Relaxed structures: SrAg6As2

In SrAg6As2 at 3 GPa, every Ag atom was replaced by Mg or Cd. Each began in the structure of SrAg6As2, and the atoms and the lattice relaxed at 3 GPa within its symmetry.

SrAg6As2 (P4/mmm), at 3 GPa, relaxed in LDA (VASP):
{"group": "P4/mmm", "cell": {"a": 4.1, "c": 9.69}, "sites": [["Ag", "1b", 0, 0, 0.5], ["Ag", "1d", 0.5, 0.5, 0.5], ["Ag", "4i", 0, 0.5, 0.3019], ["As", "2h", 0.5, 0.5, 0.1341], ["Sr", "1a", 0, 0, 0]]}

SrMg6As2 (P4/mmm), at 3 GPa, relaxed in r2SCAN (VASP):
{"group": "P4/mmm", "cell": {"a": 4.211, "c": 11.116}, "sites": [["As", "2h", 0.5, 0.5, 0.1443], ["Mg", "1b", 0, 0, 0.5], ["Mg", "1d", 0.5, 0.5, 0.5], ["Mg", "4i", 0, 0.5, 0.2938], ["Sr", "1a", 0, 0, 0]]}

SrMg6As2 (P4/mmm), at 3 GPa, relaxed in PBEsol (GPAW):
{"group": "P4/mmm", "cell": {"a": 4.27, "c": 10.536}, "sites": [["As", "2h", 0.5, 0.5, 0.1306], ["Mg", "1b", 0, 0, 0.5], ["Mg", "1d", 0.5, 0.5, 0.5], ["Mg", "4i", 0, 0.5, 0.2899], ["Sr", "1a", 0, 0, 0]]}

SrMg6As2 (P4/mmm), at 3 GPa, relaxed in LDA (VASP):
{"group": "P4/mmm", "cell": {"a": 4.227, "c": 10.434}, "sites": [["As", "2h", 0.5, 0.5, 0.1308], ["Mg", "1b", 0, 0, 0.5], ["Mg", "1d", 0.5, 0.5, 0.5], ["Mg", "4i", 0, 0.5, 0.2898], ["Sr", "1a", 0, 0, 0]]}

SrMg6As2 (P4/mmm), at 3 GPa, relaxed in OFR2 (VASP):
{"group": "P4/mmm", "cell": {"a": 4.191, "c": 10.942}, "sites": [["As", "2h", 0.5, 0.5, 0.1405], ["Mg", "1b", 0, 0, 0.5], ["Mg", "1d", 0.5, 0.5, 0.5], ["Mg", "4i", 0, 0.5, 0.293], ["Sr", "1a", 0, 0, 0]]}

SrCd6As2 (P4/mmm), at 3 GPa, relaxed in r2SCAN (VASP):
{"group": "P4/mmm", "cell": {"a": 4.285, "c": 10.873}, "sites": [["As", "2h", 0.5, 0.5, 0.1232], ["Cd", "1b", 0, 0, 0.5], ["Cd", "1d", 0.5, 0.5, 0.5], ["Cd", "4i", 0, 0.5, 0.3002], ["Sr", "1a", 0, 0, 0]]}

SrCd6As2 (P4/mmm), at 3 GPa, relaxed in PBEsol (GPAW):
{"group": "P4/mmm", "cell": {"a": 4.24, "c": 10.689}, "sites": [["As", "2h", 0.5, 0.5, 0.1233], ["Cd", "1b", 0, 0, 0.5], ["Cd", "1d", 0.5, 0.5, 0.5], ["Cd", "4i", 0, 0.5, 0.3], ["Sr", "1a", 0, 0, 0]]}

SrCd6As2 (P4/mmm), at 3 GPa, relaxed in LDA (VASP):
{"group": "P4/mmm", "cell": {"a": 4.206, "c": 10.61}, "sites": [["As", "2h", 0.5, 0.5, 0.1228], ["Cd", "1b", 0, 0, 0.5], ["Cd", "1d", 0.5, 0.5, 0.5], ["Cd", "4i", 0, 0.5, 0.3], ["Sr", "1a", 0, 0, 0]]}

SrCd6As2 (P4/mmm), at 3 GPa, relaxed in OFR2 (VASP):
{"group": "P4/mmm", "cell": {"a": 4.243, "c": 10.782}, "sites": [["As", "2h", 0.5, 0.5, 0.1229], ["Cd", "1b", 0, 0, 0.5], ["Cd", "1d", 0.5, 0.5, 0.5], ["Cd", "4i", 0, 0.5, 0.3004], ["Sr", "1a", 0, 0, 0]]}
